Relaxed surfaces of Ca2CuAs2Pt (P-6m2)

Miller indices refer to the conventional cell with roughly a = 4.2 Å, c = 8.0 Å. A slab's termination, or an adsorbate's site, needn't be the most stable one. Unless it was free, the lattice is the bulk crystal's, which may come from another functional.

A (10-12) slab (10 As, 10 Ca, 5 Cu and 5 Pt atoms), relaxed in r2SCAN with the first 6 atoms held:
30
Lattice="4.1771 0 0 0 10.9946 0 0 0 26.8235" pbc="T T F"
Cu 2.089 5.44 12.958
As 0 10.938 12.958
Ca 2.089 2.294 13.411
Ca 0 7.793 13.413
As 0 4.647 13.866
Pt 2.089 10.144 13.866
As 0 4.733 7.448
Cu 2.089 9.936 7.755
Ca 2.089 6.874 8.059
Ca 0 1.588 8.157
Pt 2.089 3.851 8.256
As 0 9.355 8.33
As 2.089 2.42 10.223
Cu 0 7.832 10.23
Ca 0 4.689 10.651
Ca 2.089 10.201 10.766
Pt 0 1.546 11.147
As 2.089 7.03 11.135
Cu 0 3.087 15.642
As 2.089 8.469 15.644
Ca 0 10.877 16.088
Ca 2.089 5.46 16.181
As 2.089 2.328 16.51
Pt 0 7.699 16.746
Cu 2.089 0.759 18.336
Ca 0 3.048 18.726
As 0 6.31 18.725
Ca 2.089 8.771 18.783
As 0 0.025 19.126
Pt 2.089 5.375 19.161

A (11-24) slab (14 As, 14 Ca, 7 Cu and 7 Pt atoms), relaxed in r2SCAN:
42
Lattice="7.2349 0 0 0 11.7614 0 0 0 23.8426" pbc="T T F"
As 5.941 1.722 7.304
As 1.202 7.334 7.528
Ca 0.157 10.151 7.634
Ca 0.024 4.327 7.688
Pt 0.976 1.277 7.824
Cu 6.203 7.044 7.857
Pt 5.029 11.753 8.705
As 2.627 11.639 8.862
Ca 3.564 2.81 8.955
As 4.701 5.723 8.991
Cu 2.322 5.812 8.963
Ca 3.58 8.662 9.049
Pt 1.266 10.278 10.37
As 6.012 10.267 10.44
Ca 7.178 1.401 10.484
As 1.179 4.33 10.482
Cu 5.977 4.343 10.472
Ca 0 7.282 10.554
Cu 2.374 2.86 11.921
As 4.765 2.86 11.921
As 2.383 8.741 11.921
Pt 4.812 8.741 11.921
Ca 3.622 11.669 11.891
Ca 3.622 5.813 11.951
Ca 0 10.2 13.289
As 1.179 1.391 13.36
Cu 5.977 1.378 13.371
Ca 7.178 4.319 13.359
As 6.012 7.215 13.403
Pt 1.266 7.204 13.473
Ca 3.58 8.82 14.794
Ca 3.564 2.91 14.887
Cu 2.322 11.67 14.879
As 4.701 11.759 14.852
As 2.627 5.843 14.981
Pt 5.029 5.729 15.138
Pt 0.976 4.444 16.018
Cu 6.203 10.439 15.985
Ca 0.024 1.394 16.155
Ca 0.157 7.332 16.209
As 1.202 10.148 16.314
As 5.941 3.999 16.538

A (10-13) slab (10 As, 10 Ca, 5 Cu and 5 Pt atoms), relaxed in r2SCAN with the first 10 atoms held:
30
Lattice="4.1771 0 0 2.0885 13.6496 0 0 0 25.8064" pbc="T T F"
Pt 4.177 0.593 11.532
Ca 4.177 3.765 11.714
Cu 4.177 6.939 11.898
As 2.089 5.98 12.629
Ca 2.089 9.154 12.813
As 2.089 12.325 12.995
Pt 4.177 11.367 13.727
Ca 2.089 0.889 13.908
Cu 2.089 4.063 14.092
As 4.177 3.104 14.824
Cu 4.177 12.151 7.659
As 2.089 11.818 8.403
Ca 4.177 1.169 8.611
As 4.177 4.474 8.605
Pt 2.089 3.464 9.177
Ca 2.089 6.574 9.584
Cu 2.089 9.763 9.625
As 4.177 8.769 10.382
Ca 4.177 11.991 10.644
As 2.089 1.673 10.832
Ca 4.177 6.288 15.015
As 4.177 9.49 15.301
Ca 2.089 11.799 16.005
Pt 2.089 8.393 16.136
Cu 4.177 1.161 16.29
As 2.089 0.252 16.922
Ca 2.089 3.28 17.079
Pt 4.177 5.417 17.791
As 2.089 6.488 17.758
Ca 4.177 8.439 18.14

A (11-23) slab (28 As, 28 Ca, 14 Cu and 14 Pt atoms), relaxed in r2SCAN:
84
Lattice="7.2349 0 0 0 20.765 0 0 0 26.6775" pbc="T T F"
As 6.254 3.045 7.873
Ca 0.181 19.552 8.018
Ca 3.624 9.439 8.278
As 1.251 16.845 8.276
Pt 0.834 1.558 8.366
As 4.69 6.729 8.395
As 2.925 0.343 8.63
Ca 3.346 3.533 8.71
Cu 6.255 16.639 8.662
Pt 5.253 1.033 8.808
Cu 2.51 6.364 8.797
As 5.945 11.266 8.834
Ca 0.041 13.882 8.919
Pt 1.036 10.815 9.367
Cu 5.862 4.991 9.589
Ca 3.621 18.392 9.613
Ca 7.065 8.1 9.7
Cu 2.354 15.591 9.948
As 4.74 15.553 9.989
As 0.994 5.28 10.095
Ca 3.65 12.722 10.488
Pt 1.354 20.51 10.491
As 6.065 20.31 10.704
Ca 7.089 2.49 10.766
Pt 5.004 9.987 10.764
As 2.531 9.969 11.057
Ca 0.045 17.357 11.274
Ca 3.654 6.989 11.413
Cu 2.316 4.091 11.686
As 4.687 4.065 11.65
As 1.205 14.382 11.659
Cu 6.024 14.44 11.676
Ca 3.583 1.146 11.973
Ca 0.018 11.523 12.132
As 2.335 19.115 12.332
Pt 4.795 19.062 12.367
Pt 1.218 8.581 12.555
As 5.987 8.642 12.619
Ca 3.626 16.127 12.854
Ca 7.155 5.764 12.997
As 1.148 2.82 13.339
Cu 5.852 2.82 13.339
Cu 2.419 13.203 13.339
As 4.826 13.203 13.339
Ca 7.155 20.641 13.68
Ca 3.626 10.278 13.823
Pt 1.218 17.825 14.122
As 5.987 17.763 14.058
As 2.335 7.29 14.345
Pt 4.795 7.343 14.31
Ca 0.018 14.882 14.545
Ca 3.583 4.494 14.705
Cu 2.316 1.549 14.991
As 4.687 1.575 15.027
As 1.205 12.023 15.019
Cu 6.024 11.966 15.001
Ca 3.654 19.417 15.265
Ca 0.045 9.048 15.403
As 2.531 16.436 15.62
Ca 7.089 3.151 15.912
Pt 5.004 16.418 15.914
As 6.065 6.096 15.973
Pt 1.354 5.895 16.187
Ca 3.65 13.684 16.189
As 0.994 0.36 16.583
Cu 2.354 10.814 16.73
As 4.74 10.852 16.689
Ca 7.065 18.305 16.977
Cu 5.862 0.649 17.089
Ca 3.621 8.013 17.065
Pt 1.036 15.591 17.311
Ca 0.041 12.523 17.758
As 5.945 15.139 17.844
Pt 5.253 4.607 17.87
Cu 2.51 20.041 17.881
Ca 3.346 2.108 17.967
As 2.925 5.297 18.048
Cu 6.255 9.766 18.016
Pt 0.834 4.082 18.312
As 4.69 19.676 18.282
As 1.251 9.56 18.402
Ca 3.624 16.967 18.399
Ca 0.181 6.854 18.659
As 6.254 2.595 18.804

A (10-12) slab (6 As, 6 Ca, 3 Cu and 3 Pt atoms), relaxed in RPBE with the first 6 atoms held:
18
Lattice="4.2502 0 0 0 11.2189 0 0 0 21.5009" pbc="T T F"
As 2.125 2.389 10.288
Cu 0 7.999 10.288
Ca 0 4.78 10.74
Ca 2.125 10.412 10.761
Pt 0 1.584 11.213
As 2.125 7.194 11.213
As 0 4.781 7.524
Cu 2.125 10.108 7.65
Ca 2.125 6.98 8.117
Ca 0 1.604 8.173
Pt 2.125 3.877 8.301
As 0 9.528 8.313
Cu 2.125 5.604 13.052
As 0 0.19 13.287
Ca 0 7.933 13.384
Ca 2.125 2.621 13.491
Pt 2.125 10.391 13.698
As 0 4.824 13.896

A (10-12) slab (6 As, 6 Ca, 3 Cu and 3 Pt atoms), relaxed in RPBE with the first 10 atoms held:
18
Lattice="4.2502 0 0 0 11.2189 0 0 0 21.5009" pbc="T T F"
As 0 4.781 6.274
Cu 2.125 10.108 6.4
Ca 0 1.604 6.923
Ca 2.125 6.98 6.867
Pt 2.125 3.877 7.051
As 0 9.528 7.063
As 2.125 2.389 9.038
Cu 0 7.999 9.038
Ca 0 4.78 9.49
Ca 2.125 10.412 9.511
As 2.125 7.245 9.919
Pt 0 1.463 10.068
Cu 2.125 5.611 11.748
As 0 0.142 12.146
Ca 0 7.919 12.141
Ca 2.125 2.611 12.228
Pt 2.125 10.325 12.478
As 0 4.822 12.609

A (10-12) slab (6 As, 6 Ca, 3 Cu and 3 Pt atoms), relaxed in RPBE with the first 10 atoms held:
18
Lattice="4.2502 0 0 0 11.2189 0 0 0 21.5009" pbc="T T F"
As 0 4.824 6.355
Pt 2.125 10.391 6.553
Ca 2.125 2.621 6.76
Ca 0 7.933 6.866
As 0 0.19 6.964
Cu 2.125 5.604 7.199
Pt 0 1.584 9.038
As 2.125 7.194 9.038
Ca 0 4.78 9.511
Ca 2.125 10.412 9.49
As 2.125 2.423 10.017
Cu 0 8.007 10.013
Pt 2.125 3.9 11.998
As 0 9.54 11.96
Ca 0 1.612 12.094
Ca 2.125 6.991 12.15
Cu 2.125 10.119 12.618
As 0 4.799 12.761

A (10-12) slab with C added as an adsorbate (12 As, 1 C, 12 Ca, 6 Cu and 6 Pt atoms), relaxed in RPBE with the first 20 atoms held:
37
Lattice="8.5003 0 0 0 11.2189 0 0 0 21.5009" pbc="T T F"
As 0 4.824 6.355
As 4.25 4.824 6.355
Pt 2.125 10.391 6.553
Pt 6.375 10.391 6.553
Ca 2.125 2.621 6.76
Ca 6.375 2.621 6.76
Ca 0 7.933 6.866
Ca 4.25 7.933 6.866
As 0 0.19 6.964
As 4.25 0.19 6.964
Cu 2.125 5.604 7.199
Cu 6.375 5.604 7.199
Pt 0 1.584 9.038
Pt 4.25 1.584 9.038
As 2.125 7.194 9.038
As 6.375 7.194 9.038
Ca 0 4.78 9.511
Ca 4.25 4.78 9.511
Ca 2.125 10.412 9.49
Ca 6.375 10.412 9.49
As 6.38 2.413 9.997
Cu 0.005 8.01 10.005
Cu 4.261 8.038 9.987
As 2.118 2.48 10.052
Ca 8.483 1.5 12.014
Pt 6.452 3.948 11.998
As 0.017 9.502 11.984
As 4.26 9.6 11.95
Ca 4.194 1.687 12.07
Pt 1.891 4.01 12.062
Ca 2.28 7.127 12.149
Ca 6.347 7.022 12.16
C 8.37 4.167 12.432
Cu 6.393 10.131 12.614
Cu 2.13 10.192 12.614
As 4.247 4.807 12.661
As 0.466 5.247 13.829

A (10-12) slab with C added as an adsorbate (12 As, 1 C, 12 Ca, 6 Cu and 6 Pt atoms), relaxed in RPBE with the first 20 atoms held:
37
Lattice="8.5003 0 0 0 11.2189 0 0 0 21.5009" pbc="T T F"
As 0 4.781 6.274
As 4.25 4.781 6.274
Cu 2.125 10.108 6.4
Cu 6.375 10.108 6.4
Ca 0 1.604 6.923
Ca 4.25 1.604 6.923
Ca 2.125 6.98 6.867
Ca 6.375 6.98 6.867
Pt 2.125 3.877 7.051
Pt 6.375 3.877 7.051
As 0 9.528 7.063
As 4.25 9.528 7.063
As 2.125 2.389 9.038
As 6.375 2.389 9.038
Cu 0 7.999 9.038
Cu 4.25 7.999 9.038
Ca 0 4.78 9.49
Ca 4.25 4.78 9.49
Ca 2.125 10.412 9.511
Ca 6.375 10.412 9.511
As 2.128 7.222 9.924
As 6.372 7.222 9.924
Pt 4.25 1.377 10.063
Pt 0 1.517 10.06
Cu 2.131 5.539 11.721
Cu 6.369 5.539 11.721
As 4.25 10.993 12.034
Ca 2.286 2.577 12.21
Ca 6.215 2.577 12.21
Ca 0 7.628 12.18
Ca 4.25 7.917 12.189
As 0 0.699 12.344
Pt 1.97 10.227 12.549
Pt 6.53 10.227 12.549
As 0 4.676 12.568
As 4.25 4.813 12.641
C 0 9.994 12.745

A (10-12) slab (12 As, 12 Ca, 6 Cu and 6 Pt atoms), relaxed in RPBE with the first 20 atoms held:
36
Lattice="8.5003 0 0 0 11.2189 0 0 0 21.5009" pbc="T T F"
As 0 4.824 6.355
As 4.25 4.824 6.355
Pt 2.125 10.391 6.553
Pt 6.375 10.391 6.553
Ca 2.125 2.621 6.76
Ca 6.375 2.621 6.76
Ca 0 7.933 6.866
Ca 4.25 7.933 6.866
As 0 0.19 6.964
As 4.25 0.19 6.964
Cu 2.125 5.604 7.199
Cu 6.375 5.604 7.199
Pt 0 1.584 9.038
Pt 4.25 1.584 9.038
As 2.125 7.194 9.038
As 6.375 7.194 9.038
Ca 0 4.78 9.511
Ca 4.25 4.78 9.511
Ca 2.125 10.412 9.49
Ca 6.375 10.412 9.49
As 2.123 2.404 10.037
As 6.376 2.412 10.031
Cu 0 8.009 10.017
Cu 4.25 8.007 10.021
Pt 2.125 3.919 11.995
Pt 6.372 3.923 11.994
As 0.002 9.548 11.959
As 4.252 9.551 11.959
Ca 4.251 1.636 12.098
Ca 8.497 1.629 12.1
Ca 2.119 7.003 12.17
Ca 6.379 7.003 12.17
Cu 2.127 10.131 12.619
Cu 6.377 10.13 12.618
As 4.249 4.83 12.747
As 0 4.809 12.761
